Relaxed point defects in Pr2MgPdO6 (P21/c)

Each is one defect in a periodic cell, named by the atoms that it adds and removes. Nearby atoms may have rearranged, and its site needn't be the most stable one. Unless it was free, the lattice is the bulk crystal's, which may come from another functional.

One O vacancy (Mg8O47Pd8Pr16, charge +2), loosely relaxed in r2SCAN:
79
Lattice="-11.0312 0 0.0074 -5.4951 5.641 7.8486 5.4951 5.641 -7.8486" pbc="T T T"
Pr 2.67 5.345 -5.875
O -0.446 5.773 -5.867
O -5.945 5.905 -5.896
Pr -2.768 5.287 -5.762
O -4.41 4.009 -4.272
O 1.112 4.01 -4.274
O -3.929 6.818 -4.316
O 1.605 6.79 -4.241
Mg -8.284 2.824 -3.91
Pd -0.001 5.645 -3.921
Pd -5.522 5.662 -3.942
Mg 2.718 8.469 -3.902
O -7.133 4.497 -3.582
O -1.64 4.509 -3.626
O -6.639 7.295 -3.569
O -1.128 7.269 -3.578
Pr -5.541 3.086 -2.002
Pr -0.109 3.118 -1.987
O -5.08 5.514 -1.993
O 0.462 5.516 -1.979
Pr -2.703 5.926 -1.951
Pr -8.228 5.984 -2.006
Pr -0.089 8.737 -1.977
O -8.796 2.605 -1.909
O -3.196 2.691 -1.946
O -3.232 8.313 -1.945
O -8.757 8.386 -1.919
Pr -5.565 8.73 -1.918
O -6.738 1.619 -0.399
O -7.149 4.437 -0.41
O -1.626 4.44 -0.355
O -6.718 7.268 -0.35
O -7.15 10.097 -0.354
O -1.669 10.06 -0.375
O -1.102 1.662 -0.337
O -1.158 7.297 -0.348
Mg -5.513 0 0.004
Pd -2.752 2.81 -0.006
Pd -8.233 2.874 -0.027
Mg -11.018 5.639 0
Mg -5.494 5.646 0.004
Pd -2.768 8.446 0
Pd -8.274 8.486 0.022
Mg -0.142 11.19 0.004
O -4.366 3.958 0.305
O -3.873 1.186 0.353
O -9.864 3.939 0.379
O -3.892 6.826 0.352
O -9.408 6.855 0.392
O -4.364 9.609 0.356
O -9.8 9.76 0.443
O -7.774 2.925 1.908
Pr -2.833 5.372 1.943
O -2.276 8.587 1.937
Pr -5.395 2.54 1.978
O -2.393 2.957 1.952
Pr -8.322 5.377 1.996
O -11.481 5.703 1.981
O -5.959 5.729 2.001
Pr -10.954 8.154 1.962
Pr -5.423 8.158 1.977
O -7.774 8.569 1.959
Pr -11.127 2.7 2.098
O -9.844 4.041 3.586
O -4.369 4.029 3.597
O -9.422 6.813 3.579
O -3.891 6.796 3.58
Mg -8.252 2.816 3.915
Pd -10.995 5.639 3.919
Mg -8.255 8.437 3.931
Pd -5.491 5.645 3.955
O -12.554 4.419 4.214
O -7.082 4.476 4.3
O -12.139 7.259 4.255
O -6.626 7.264 4.288
Pr -13.637 5.835 5.762
O -10.563 5.522 5.867
O -4.98 5.535 5.926
Pr -8.214 5.915 5.874

One Pr vacancy (Mg8O48Pd8Pr15, charge -3), loosely relaxed in r2SCAN:
79
Lattice="-11.0312 0 0.0074 -5.4951 5.641 7.8486 5.4951 5.641 -7.8486" pbc="T T T"
Pr -2.834 5.341 -5.876
O -6.003 5.735 -5.884
O -0.503 5.774 -5.895
Pr 2.665 5.348 -5.781
O 1.464 6.889 -4.409
O -4.377 4.014 -4.274
O 1.084 4.015 -4.256
O -3.902 6.807 -4.297
Mg -8.292 2.823 -3.881
Mg -2.771 2.814 -3.893
Pd -5.511 5.649 -3.939
Pd -0.046 5.67 -3.935
Mg -8.283 8.32 -3.856
O -7.033 4.382 -3.7
O -6.522 7.362 -3.735
O -1.637 4.484 -3.592
O -1.159 7.299 -3.583
Pr -5.706 3.215 -1.968
Pr 0.006 3.207 -1.95
O -4.997 5.577 -1.995
O 0.215 5.586 -1.987
Pr -5.662 8.649 -1.953
Pr 0.004 8.675 -1.955
O -8.737 2.572 -1.936
O -3.309 2.691 -1.935
Pr -2.625 5.941 -1.95
O -3.288 8.329 -1.94
O -8.698 8.614 -1.919
O -6.666 1.621 -0.372
O -1.144 1.671 -0.391
O -1.192 7.31 -0.355
O -1.642 10.08 -0.369
O -7.065 4.343 -0.251
O -1.634 4.442 -0.322
O -7.141 10.101 -0.313
O -6.568 7.425 -0.166
Mg -5.584 5.674 -0.054
Pd -8.265 2.783 -0.001
Pd -2.761 2.81 -0.007
Mg -10.963 5.689 -0.02
Pd -8.269 8.471 0.032
Pd -2.782 8.466 0.01
Mg -5.493 11.262 -0.008
Mg -0.015 11.269 -0.012
O -9.871 3.969 0.33
O -9.416 1.16 0.367
O -3.86 1.165 0.354
O -4.332 4.002 0.36
O -3.881 6.818 0.38
O -9.883 9.625 0.387
O -4.342 9.645 0.432
O -9.487 6.945 0.505
Pr -5.466 2.559 1.91
O -7.817 2.914 1.945
O -2.281 2.918 1.937
Pr -8.341 5.357 1.869
O -2.317 8.566 1.947
Pr -10.957 2.511 1.952
Pr -2.818 5.313 1.971
O -5.986 5.747 2
O -11.505 5.779 1.982
Pr -10.99 8.207 2.026
Pr -5.444 8.152 1.976
O -7.794 8.578 1.986
O -9.851 4.036 3.467
O -4.381 4.01 3.551
O -9.392 6.78 3.581
O -3.903 6.784 3.566
Mg -8.278 2.838 3.931
Pd -10.998 5.614 3.918
Pd -5.509 5.63 3.94
O -12.598 4.451 4.244
O -7.097 4.466 4.309
O -12.14 7.222 4.315
O -6.608 7.286 4.335
O -10.517 5.398 5.86
O -5.036 5.469 5.876
Pr -13.71 5.818 5.88
Pr -8.187 5.935 5.891

One Pr vacancy (Mg8O48Pd8Pr15, charge -2, atomic moments summing to 0.9 μB), loosely relaxed in r2SCAN:
79
Lattice="-11.0312 0 0.0074 -5.4951 5.641 7.8486 5.4951 5.641 -7.8486" pbc="T T T"
Pr -2.831 5.336 -5.879
O -6.01 5.74 -5.875
O -0.495 5.77 -5.885
Pr 2.648 5.363 -5.815
O 1.466 6.884 -4.399
O -4.386 4.015 -4.268
O 1.092 4.021 -4.259
O -3.923 6.793 -4.291
Mg -8.299 2.815 -3.887
Mg -2.768 2.815 -3.9
Pd -5.526 5.65 -3.926
Pd -0.039 5.67 -3.931
Mg -8.283 8.324 -3.856
O -7.032 4.394 -3.68
O -6.522 7.363 -3.724
O -1.633 4.487 -3.597
O -1.164 7.292 -3.585
Pr -5.65 3.171 -1.958
Pr -0.007 3.187 -1.956
O -5.004 5.563 -1.993
O 0.222 5.585 -1.992
Pr -0.005 8.684 -1.955
O -8.734 2.586 -1.936
O -3.283 2.692 -1.939
Pr -2.632 5.937 -1.942
O -3.283 8.327 -1.933
O -8.698 8.597 -1.914
Pr -5.659 8.661 -1.942
O -6.669 1.623 -0.369
O -1.147 1.669 -0.387
O -1.187 7.311 -0.354
O -1.641 10.083 -0.368
O -7.069 4.336 -0.269
O -1.629 4.441 -0.326
O -7.146 10.103 -0.308
O -6.57 7.424 -0.166
Mg -5.579 5.681 -0.054
Pd -8.266 2.791 -0.011
Pd -2.759 2.812 -0.007
Mg -10.964 5.686 -0.018
Pd -8.269 8.471 0.028
Pd -2.775 8.469 0.013
Mg -5.497 11.263 -0.006
Mg -0.013 11.272 -0.007
O -3.868 1.174 0.347
O -9.867 3.973 0.328
O -9.409 1.176 0.368
O -4.339 3.997 0.353
O -3.876 6.823 0.38
O -9.88 9.63 0.382
O -4.338 9.647 0.428
O -9.476 6.939 0.49
Pr -5.462 2.56 1.924
O -7.825 2.91 1.939
O -2.29 2.916 1.937
Pr -8.351 5.364 1.89
Pr -10.97 2.523 1.952
Pr -2.818 5.313 1.97
O -5.99 5.731 1.996
O -11.5 5.775 1.982
Pr -5.448 8.148 1.973
Pr -10.971 8.196 2.004
O -7.801 8.582 1.979
O -2.304 8.575 1.954
O -9.857 4.033 3.482
O -4.381 4.008 3.556
O -9.398 6.785 3.582
O -3.906 6.781 3.566
Mg -8.282 2.833 3.932
Pd -11.001 5.618 3.919
Pd -5.509 5.626 3.938
O -12.598 4.453 4.246
O -7.095 4.459 4.307
O -12.138 7.234 4.313
O -6.609 7.282 4.321
O -10.525 5.415 5.862
O -5.035 5.482 5.874
Pr -13.709 5.819 5.877
Pr -8.187 5.93 5.885

One Pd vacancy (Mg8O48Pd7Pr16, charge -4), loosely relaxed in r2SCAN:
79
Lattice="-11.0312 0 0.0074 -5.4951 5.641 7.8486 5.4951 5.641 -7.8486" pbc="T T T"
Mg -0.023 5.623 -7.812
O -5.886 5.658 -6.004
O -0.61 5.741 -5.854
Pr 2.924 5.341 -5.789
Pr -3.066 5.287 -5.696
O 1.621 6.767 -4.32
O -4.331 3.824 -4.224
O 0.972 3.921 -4.232
O -3.744 6.886 -4.215
Pd -0.009 5.642 -3.923
O -7.304 4.395 -3.623
O -0.99 7.363 -3.612
O -6.718 7.458 -3.615
O -1.64 4.517 -3.525
Pr -5.618 3.378 -2.17
Pr -2.944 5.942 -2.054
Pr -7.978 5.999 -2.145
O 0.593 5.543 -1.992
Pr -5.584 8.649 -2.03
O -8.839 2.599 -1.906
O -3.282 2.7 -1.922
Pr -0.104 3.182 -1.928
O -8.775 8.392 -1.937
O -3.221 8.362 -1.938
Pr -0.07 8.722 -1.928
O -5.163 5.625 -1.833
O -1.193 1.632 -0.441
O -6.612 1.724 -0.413
O -7.223 4.488 -0.388
O -1.676 4.488 -0.403
O -1.201 7.266 -0.397
O -7.092 10.032 -0.408
O -1.611 10.061 -0.408
O -6.68 7.313 -0.345
Pd -8.273 2.821 0.006
Pd -2.757 2.822 0.003
Mg 0.004 5.662 -0.033
Pd -8.272 8.463 0.006
Pd -2.757 8.462 0.003
Mg -5.541 5.619 0.071
O -9.323 1.155 0.4
O -3.837 1.155 0.406
O -9.933 3.919 0.423
O -4.321 4.011 0.446
O -9.452 6.892 0.419
O -3.904 6.864 0.412
O -9.865 9.611 0.358
O -4.313 9.658 0.4
Pr -5.411 2.461 1.932
O -2.232 2.944 1.926
O -7.706 3.044 1.918
Pr -8.413 5.346 1.922
Pr -2.76 5.363 1.939
Pr -5.444 8.203 1.933
O -7.771 8.533 1.949
O -2.293 8.562 1.942
O -11.453 5.843 1.981
O -6.061 5.806 2.006
Pr -10.965 8.271 2.038
Pr -10.927 2.267 2.186
O -4.392 4.022 3.5
O -3.923 6.794 3.507
O -9.896 4.001 3.592
O -9.341 6.688 3.651
Mg -8.169 2.843 3.901
Mg -2.772 2.894 3.912
Pd -11.021 5.642 3.929
Pd -5.505 5.641 3.926
Mg -8.236 8.389 3.942
Mg -2.841 8.439 3.952
O -12.7 4.597 4.21
O -7.087 4.489 4.346
O -12.143 7.285 4.27
O -6.615 7.261 4.354
O -4.949 5.477 5.846
O -10.587 5.44 5.879
Pr -13.629 5.938 5.94
Pr -8.247 5.923 5.913
Mg -5.468 5.663 7.781

One Pd vacancy (Mg8O48Pd7Pr16, charge -3, atomic moments summing to 0.9 μB), loosely relaxed in r2SCAN:
79
Lattice="-11.0312 0 0.0074 -5.4951 5.641 7.8486 5.4951 5.641 -7.8486" pbc="T T T"
Mg -0.024 5.621 -7.811
O -5.878 5.661 -5.996
O -0.605 5.74 -5.852
Pr 2.908 5.339 -5.811
Pr -3.049 5.282 -5.707
O 1.623 6.763 -4.318
O -4.341 3.824 -4.219
O 0.987 3.932 -4.229
O -3.753 6.887 -4.213
Pd -0.009 5.642 -3.922
O -7.297 4.397 -3.625
O -1.005 7.351 -3.617
O -6.709 7.46 -3.617
O -1.64 4.521 -3.526
Pr -5.616 3.35 -2.149
Pr -8.001 6 -2.129
O 0.587 5.543 -1.992
Pr -2.927 5.945 -2.034
Pr -5.573 8.665 -2.011
O -8.823 2.607 -1.907
O -3.276 2.7 -1.92
Pr -0.1 3.179 -1.926
O -8.768 8.391 -1.938
O -3.217 8.363 -1.938
Pr -0.072 8.723 -1.929
O -5.172 5.622 -1.842
O -1.19 1.636 -0.418
O -6.62 1.721 -0.404
O -7.226 4.483 -0.385
O -1.675 4.487 -0.397
O -6.685 7.308 -0.351
O -1.201 7.267 -0.393
O -7.094 10.033 -0.404
O -1.608 10.06 -0.399
Pd -8.273 2.822 0.005
Pd -2.757 2.821 0.003
Mg 0.005 5.662 -0.033
Pd -8.272 8.462 0.006
Pd -2.757 8.463 0.002
Mg -5.543 5.623 0.071
O -9.318 1.159 0.397
O -3.839 1.156 0.401
O -9.926 3.921 0.416
O -4.324 4.006 0.421
O -9.451 6.892 0.415
O -3.905 6.864 0.403
O -9.859 9.617 0.362
O -4.313 9.657 0.398
Pr -5.413 2.465 1.931
O -2.238 2.943 1.925
O -7.722 3.035 1.918
Pr -8.408 5.35 1.925
Pr -2.764 5.367 1.933
Pr -5.442 8.201 1.933
O -7.776 8.534 1.95
O -2.297 8.561 1.941
O -11.453 5.838 1.983
O -6.06 5.806 2.006
Pr -10.971 8.261 2.023
Pr -10.93 2.293 2.161
O -4.395 4.023 3.496
O -3.924 6.795 3.511
O -9.9 4.004 3.59
O -9.357 6.702 3.647
Mg -8.176 2.85 3.906
Mg -2.778 2.891 3.908
Pd -11.02 5.642 3.931
Pd -5.504 5.641 3.926
Mg -8.231 8.392 3.945
Mg -2.833 8.433 3.946
O -12.682 4.582 4.213
O -7.085 4.489 4.342
O -12.141 7.28 4.27
O -6.614 7.261 4.357
O -4.95 5.478 5.846
O -10.587 5.446 5.878
Pr -13.632 5.934 5.934
Pr -8.245 5.915 5.921
Mg -5.465 5.661 7.781

One interstitial O atom (Mg8O49Pd8Pr16, charge -2), loosely relaxed in r2SCAN:
81
Lattice="-11.0312 0 0.0074 -5.4951 5.641 7.8486 5.4951 5.641 -7.8486" pbc="T T T"
Pr 2.656 5.346 -5.912
Pr -2.834 5.381 -5.89
O -6.03 5.745 -5.861
O -0.495 5.745 -5.862
O -4.403 4.016 -4.307
O 1.1 4.005 -4.319
O -3.943 6.766 -4.262
O 1.652 6.774 -4.264
Mg -2.786 2.83 -3.92
Mg 2.722 2.835 -3.912
Pd -5.544 5.611 -3.914
Pd 0.004 5.635 -3.918
Mg -2.77 8.399 -3.884
O -7.144 4.452 -3.585
O -1.598 4.478 -3.591
O -6.623 7.284 -3.563
O -1.111 7.254 -3.523
Pr -5.598 2.941 -1.979
Pr -0.031 3.01 -2.03
O -5.132 5.442 -1.977
O 0.538 5.495 -2.003
Pr -8.173 5.976 -2.013
O -8.776 8.387 -1.951
O -8.756 2.669 -1.945
O -3.2 2.754 -1.946
Pr -2.755 5.778 -1.854
O -3.26 8.252 -1.913
Pr -5.577 8.737 -1.917
Pr -0.118 8.71 -1.918
O -1.308 4.272 -0.584
O -6.905 1.431 -0.484
O -1.2 1.538 -0.386
O -6.7 7.297 -0.356
O -7.124 10.031 -0.351
O -1.614 10.043 -0.376
O -7.573 4.665 -0.266
O -1.23 7.214 -0.304
Mg -5.523 0.05 0.009
Pd -8.329 2.804 0.005
Pd -2.64 2.944 -0.015
Mg -10.979 5.597 -0.027
Pd -8.295 8.452 -0.004
Pd -2.791 8.452 0.021
Mg -0.018 11.26 0.009
O -5.509 3.464 0.126
Mg -5.543 5.415 0.056
O -3.531 4.72 0.178
O -9.888 9.626 0.347
O -9.438 1.145 0.371
O -3.851 1.248 0.403
O -9.906 3.923 0.449
O -9.48 6.886 0.388
O -4.343 9.676 0.358
O -4.028 6.99 0.477
O -2.194 3.098 1.942
Pr -5.511 8.186 1.929
O -7.855 8.59 1.942
Pr -10.944 2.5 1.995
Pr -5.447 2.528 2.034
O -7.861 2.862 1.969
Pr -8.399 5.306 1.956
O -11.404 5.738 1.986
O -6.053 5.778 2.001
Pr -10.941 8.171 1.962
O -2.279 8.544 1.954
Pr -2.726 5.572 2.095
O -9.878 3.989 3.621
O -4.335 4.075 3.558
O -9.471 6.84 3.6
O -4.036 6.886 3.612
Mg -2.731 2.843 3.889
Pd -11.011 5.613 3.945
Pd -5.557 5.627 3.925
O -12.27 7.15 4.204
O -12.574 4.432 4.338
O -7.107 4.418 4.317
O -6.716 7.221 4.288
O -10.531 5.547 5.887
O -5.086 5.501 5.868
Pr -13.761 5.846 5.906
Pr -8.169 5.954 5.928

One interstitial O atom (Mg8O49Pd8Pr16, charge -1, atomic moments summing to 0.9 μB), loosely relaxed in r2SCAN:
81
Lattice="-11.0312 0 0.0074 -5.4951 5.641 7.8486 5.4951 5.641 -7.8486" pbc="T T T"
Pr 2.663 5.339 -5.906
Pr -2.833 5.359 -5.877
O -6.016 5.733 -5.861
O -0.494 5.747 -5.86
O -4.414 3.997 -4.278
O 1.098 4.003 -4.307
O -3.936 6.761 -4.255
O 1.631 6.777 -4.264
Mg 2.714 2.828 -3.916
Pd -5.544 5.616 -3.915
Pd -0.005 5.627 -3.914
Mg -2.773 8.407 -3.885
O -7.144 4.453 -3.588
O -1.61 4.479 -3.572
O -6.626 7.281 -3.567
O -1.117 7.253 -3.537
Pr -5.573 2.974 -2.056
Pr -0.051 3.043 -2.001
O -5.135 5.454 -1.976
O 0.513 5.501 -1.995
Pr -8.2 5.975 -2.021
O -8.769 2.672 -1.943
O -3.193 2.719 -1.937
Pr -2.772 5.794 -1.861
O -3.264 8.256 -1.918
O -8.767 8.38 -1.947
Pr -0.106 8.706 -1.917
Pr -5.586 8.758 -1.931
O -6.817 1.542 -0.467
O -1.385 4.315 -0.519
O -1.184 1.529 -0.382
O -6.691 7.31 -0.362
O -1.618 10.038 -0.371
O -7.554 4.642 -0.284
O -1.23 7.213 -0.317
O -7.132 10.059 -0.347
Mg -5.52 0.052 0.006
Pd -8.328 2.812 0.002
Pd -2.631 2.873 -0.006
Mg -10.987 5.604 -0.018
Mg -5.619 5.558 0.025
Pd -2.788 8.444 0.014
Pd -8.289 8.46 0
Mg -11.032 11.25 0.014
O -5.466 3.61 0.135
O -3.675 4.515 0.202
O -9.402 1.134 0.362
O -3.867 1.265 0.421
O -9.926 3.913 0.422
O -9.464 6.881 0.38
O -3.99 6.929 0.446
O -9.882 9.618 0.358
O -4.345 9.665 0.352
O -2.19 3.051 1.944
Pr -5.487 8.184 1.937
O -2.29 8.542 1.949
O -7.833 8.589 1.946
Pr -10.933 2.491 2.002
O -7.844 2.882 1.96
Pr -8.4 5.315 1.96
O -11.419 5.742 1.987
O -6.06 5.796 2.003
Pr -10.952 8.17 1.954
Pr -5.453 2.495 2.077
Pr -2.735 5.526 2.075
O -4.346 4.051 3.542
O -9.882 3.994 3.617
O -9.466 6.837 3.598
O -4.001 6.854 3.597
Mg -2.731 2.841 3.896
Pd -11.015 5.619 3.942
Pd -5.543 5.626 3.924
Mg -8.264 8.456 3.926
O -12.245 7.179 4.211
O -7.1 4.42 4.307
O -12.592 4.453 4.324
O -6.689 7.223 4.303
O -5.062 5.482 5.864
O -10.536 5.555 5.885
Pr -13.743 5.881 5.916
Pr -8.165 5.926 5.909

One interstitial Pr atom (Mg8O48Pd8Pr17, charge +3), loosely relaxed in r2SCAN:
81
Lattice="-11.0312 0 0.0074 -5.4951 5.641 7.8486 5.4951 5.641 -7.8486" pbc="T T T"
Pr -2.599 5.03 -5.918
Pr 2.782 5.398 -5.907
O -5.785 5.464 -5.896
O -0.362 5.667 -5.884
O -4.368 3.897 -4.179
O 1.186 4.03 -4.249
O 1.642 6.74 -4.233
O -3.598 6.527 -4.132
Mg -8.232 2.85 -3.918
Pd -5.416 5.569 -3.927
Pd 0.039 5.605 -3.913
O -6.454 7.362 -3.908
Mg 2.671 8.446 -3.88
O -1.547 4.412 -3.617
O -7.062 4.518 -3.61
O -1.027 7.284 -3.563
Pr -5.501 3.137 -1.957
O 0.417 5.429 -1.972
O -5.02 5.567 -2
Pr -8.271 5.847 -2.005
Pr -2.611 5.931 -1.972
O -8.716 8.278 -1.962
O -3.215 8.373 -1.979
Pr -5.558 8.663 -2.018
Pr -0.025 8.801 -1.972
O -8.682 2.745 -1.938
O -3.126 2.689 -1.926
Pr -0.031 3.025 -1.918
O -6.717 7.222 -0.5
O -6.589 1.686 -0.374
O -1.163 7.351 -0.443
O -7.086 10.004 -0.38
O -1.598 10.106 -0.377
O -7.2 4.48 -0.326
O -1.72 4.536 -0.173
Mg -5.573 5.68 -0.081
Mg 0.015 5.821 -0.092
Pd -8.248 8.377 -0.051
O -1.065 1.778 -0.027
Pd -8.193 2.804 -0.032
Pd -2.845 2.828 0.009
Pd -2.749 8.506 -0.043
Mg -10.998 11.221 -0.039
O -9.127 0.969 0.187
O -4.481 3.961 0.24
O -3.856 1.153 0.268
O -9.367 6.784 0.332
O -3.978 6.952 0.282
O -9.817 9.557 0.292
O -4.294 9.681 0.328
O -9.893 3.92 0.422
Pr -11.853 3.838 1.905
Pr -10.997 8.323 1.949
O -7.763 8.386 1.922
O -2.332 8.618 1.917
Pr -10.025 1.87 2.005
Pr -5.39 2.451 1.978
O -7.779 2.862 1.958
O -2.86 2.961 1.98
Pr -8.232 5.406 1.954
Pr -3.281 5.529 1.954
O -5.842 5.826 1.974
O -11.633 6.031 1.97
Pr -5.38 8.302 1.965
O -9.893 3.997 3.432
O -4.456 4.049 3.646
O -9.403 6.783 3.593
O -3.961 6.912 3.664
Pd -11.021 5.706 3.91
Mg -8.094 2.868 3.994
Pd -5.531 5.696 3.973
Mg -8.228 8.394 3.963
O -12.666 4.502 4.108
O -7.107 4.539 4.275
O -12.124 7.284 4.355
O -6.646 7.269 4.353
O -10.559 5.437 5.808
O -5.043 5.621 5.879
Pr -13.654 5.918 5.852
Pr -8.231 5.903 5.904
Mg -10.98 5.617 7.792

One interstitial Pr atom (Mg8O48Pd8Pr17, charge +2, atomic moments summing to 1 μB), loosely relaxed in r2SCAN:
81
Lattice="-11.0312 0 0.0074 -5.4951 5.641 7.8486 5.4951 5.641 -7.8486" pbc="T T T"
Pr -2.599 5.047 -5.928
Pr 2.798 5.392 -5.89
O -5.778 5.466 -5.902
O -0.357 5.645 -5.885
O -4.357 3.916 -4.173
O 1.184 4.029 -4.247
O -3.618 6.562 -4.167
O 1.633 6.735 -4.235
Mg -8.231 2.849 -3.919
Pd -5.414 5.59 -3.938
Pd 0.033 5.602 -3.914
O -6.47 7.369 -3.927
Mg 2.653 8.439 -3.879
O -1.556 4.416 -3.612
O -7.058 4.526 -3.607
O -1.04 7.277 -3.576
O -8.687 2.776 -1.96
O 0.402 5.448 -1.967
O -5.01 5.618 -2.007
Pr -8.28 5.83 -1.985
Pr -2.614 5.941 -1.987
O -8.722 8.258 -1.962
O -3.204 8.364 -1.978
Pr -5.554 8.644 -2.034
Pr -0.03 8.787 -1.981
O -3.136 2.684 -1.929
Pr -0.014 3.054 -1.887
Pr -5.529 3.151 -1.93
O -6.704 7.252 -0.488
O -6.462 1.59 -0.415
O -1.162 7.344 -0.447
O -7.078 9.991 -0.382
O -1.589 10.098 -0.381
O -7.178 4.536 -0.337
O -1.767 4.554 -0.151
Pd -8.177 2.816 -0.052
Mg -5.578 5.7 -0.087
Mg -0.002 5.806 -0.06
Pd -8.251 8.378 -0.05
O -1.038 1.777 -0.027
Pd -2.843 2.822 0.012
Pd -2.74 8.499 -0.039
Mg -10.982 11.199 -0.048
O -9.127 0.912 0.186
O -4.499 3.955 0.234
O -3.796 1.106 0.277
O -9.375 6.79 0.337
O -3.978 6.951 0.286
O -9.836 9.529 0.29
O -4.286 9.663 0.34
O -10.038 4.05 0.482
Pr -10.027 1.913 1.913
Pr -5.408 2.417 1.932
Pr -8.253 5.371 1.921
Pr -3.308 5.509 1.945
O -7.768 8.393 1.923
O -2.317 8.625 1.921
O -7.788 2.871 1.957
O -2.889 2.943 1.983
Pr -11.855 3.845 1.955
O -5.849 5.834 1.972
O -11.7 6.053 2.006
Pr -10.988 8.321 1.965
Pr -5.384 8.303 1.969
O -9.893 3.996 3.448
O -4.478 4.032 3.626
O -9.402 6.784 3.573
O -3.955 6.906 3.652
Pd -11.016 5.705 3.923
Mg -8.111 2.871 3.981
Pd -5.529 5.694 3.974
Mg -8.225 8.394 3.966
O -12.66 4.495 4.158
O -7.107 4.538 4.276
O -12.108 7.294 4.372
O -6.626 7.285 4.369
O -10.497 5.383 5.794
O -5.025 5.599 5.873
Pr -8.207 5.904 5.901
Pr -13.616 5.958 5.895
Mg -10.94 5.587 7.777

One interstitial Mg atom (Mg9O48Pd8Pr16, charge +2), loosely relaxed in r2SCAN:
81
Lattice="-11.0312 0 0.0074 -5.4951 5.641 7.8486 5.4951 5.641 -7.8486" pbc="T T T"
Pr 2.801 5.213 -5.902
Pr -2.855 5.313 -5.916
O -0.434 5.453 -5.852
O -5.947 5.732 -5.899
O -3.889 6.833 -4.35
O -4.361 4.035 -4.334
O 1.128 3.896 -4.209
O 1.707 6.613 -4.202
Pd -5.476 5.646 -3.964
Mg -2.774 2.817 -3.909
Pd 0.029 5.493 -3.878
Mg -8.26 8.468 -3.893
O -7.07 4.456 -3.599
O -1.059 7.193 -3.617
O -6.611 7.278 -3.602
O -1.579 4.404 -3.547
O -4.955 5.496 -2.064
Pr -5.578 3.077 -1.994
O 0.46 5.432 -1.954
Pr -8.223 5.924 -2.003
Pr -2.613 5.92 -2.006
O -8.81 8.348 -1.985
O -3.18 8.325 -1.985
Pr -5.535 8.778 -2.039
Pr -0.119 8.773 -1.976
O -8.731 2.685 -1.9
O -3.245 2.688 -1.918
Pr -0.05 3.032 -1.923
O -6.704 7.342 -0.497
O -7.087 4.482 -0.392
O -1.145 7.278 -0.392
O -7.156 10.077 -0.389
O -6.631 1.653 -0.303
O -1.193 1.669 -0.302
O -1.686 4.429 -0.305
Mg -5.426 5.926 -0.27
O -1.611 10.074 -0.343
Pd -8.293 8.467 -0.053
Pd -8.234 2.824 0.021
Pd -2.804 2.798 0.023
Mg -0.022 5.624 -0.016
Pd -2.74 8.43 -0.035
Mg -5.517 11.207 -0.038
O -3.842 6.825 0.334
O -9.443 6.865 0.32
O -9.86 9.644 0.32
O -4.333 9.58 0.298
O -3.83 1.075 0.364
O -9.383 1.229 0.37
O -9.84 3.991 0.416
O -4.464 3.96 0.409
Mg -6.161 4.222 1.276
O -7.549 3.061 1.936
Pr -10.966 8.219 1.924
O -7.85 8.537 1.912
O -2.286 8.507 1.926
Pr -11.016 2.523 1.962
O -2.385 2.88 1.969
Pr -2.811 5.366 1.963
Pr -8.604 5.497 2.039
O -11.461 5.778 1.98
O -6.145 5.943 1.962
Pr -5.477 8.27 1.959
Pr -5.134 2.028 2.116
O -4.511 3.98 3.419
O -3.944 6.788 3.539
O -9.918 4.016 3.553
O -9.527 6.887 3.629
Mg -8.204 2.827 3.862
Pd -11.068 5.653 3.935
Pd -5.564 5.666 3.906
Mg -13.779 8.406 3.941
O -12.655 4.482 4.248
O -7.15 4.513 4.298
O -12.194 7.238 4.318
O -6.671 7.259 4.343
O -5.043 5.538 5.831
O -10.571 5.536 5.858
Pr -13.709 5.92 5.904
Pr -8.207 5.916 5.921
Mg -5.479 5.649 7.82

One interstitial Mg atom (Mg9O48Pd8Pr16, charge +1, atomic moments summing to 1 μB), loosely relaxed in r2SCAN:
81
Lattice="-11.0312 0 0.0074 -5.4951 5.641 7.8486 5.4951 5.641 -7.8486" pbc="T T T"
Pr 2.807 5.21 -5.919
Pr -2.836 5.312 -5.893
O -0.422 5.443 -5.865
O -5.932 5.68 -5.903
O -3.907 6.831 -4.358
O -4.352 4.036 -4.316
O 1.159 3.922 -4.21
O 1.698 6.631 -4.233
Pd -5.481 5.638 -3.964
Pd 0.033 5.511 -3.892
O -7.062 4.444 -3.581
O -1.57 4.411 -3.555
O -1.083 7.183 -3.644
O -6.629 7.264 -3.624
O -4.988 5.523 -2.056
Pr -5.535 8.752 -2.061
O 0.473 5.487 -1.966
Pr -8.21 5.921 -2.004
Pr -2.629 5.896 -1.999
O -8.804 8.328 -1.995
O -3.186 8.3 -1.989
Pr -0.124 8.732 -2.009
O -8.709 2.699 -1.888
O -3.256 2.718 -1.944
Pr -5.561 3.113 -1.936
Pr -0.051 3.062 -1.881
O -6.7 7.336 -0.508
O -1.151 7.285 -0.405
O -1.595 10.048 -0.357
O -7.139 10.063 -0.403
O -1.02 1.587 -0.334
O -6.587 1.668 -0.261
O -7.168 4.543 -0.27
O -1.66 4.48 -0.316
Mg -5.448 5.888 -0.234
Pd -8.283 8.463 -0.056
Mg -5.498 11.174 -0.056
Pd -8.22 2.826 0.043
Pd -2.798 2.807 0.001
Mg -0.038 5.649 -0.028
Pd -2.741 8.421 -0.041
O -3.821 1.018 0.336
O -3.863 6.832 0.339
O -9.46 6.88 0.32
O -9.839 9.63 0.335
O -4.334 9.559 0.292
O -9.302 1.172 0.354
O -9.868 3.96 0.394
O -4.602 4.097 0.443
Mg -6.18 4.304 1.463
Pr -11.054 2.466 1.908
Pr -2.825 5.341 1.924
Pr -10.967 8.241 1.937
O -2.286 8.508 1.924
O -7.844 8.56 1.91
Pr -5.115 2.025 2.004
O -2.396 2.875 1.967
O -7.565 3.05 1.955
Pr -8.67 5.469 2.012
O -11.462 5.799 1.976
O -6.248 6.047 2.039
Pr -5.464 8.298 1.971
O -4.578 3.988 3.343
O -9.954 3.993 3.523
O -3.946 6.79 3.529
O -9.527 6.885 3.613
Mg -13.77 2.823 3.935
Mg -8.221 2.824 3.862
Pd -11.07 5.65 3.933
Pd -5.577 5.682 3.924
Mg -13.77 8.403 3.948
Mg -8.262 8.448 3.941
O -12.669 4.482 4.247
O -7.162 4.516 4.31
O -12.171 7.251 4.348
O -6.657 7.274 4.413
O -4.965 5.438 5.806
O -10.555 5.508 5.846
Pr -13.683 5.929 5.907
Pr -8.171 5.955 5.955
Mg -16.458 5.609 7.797
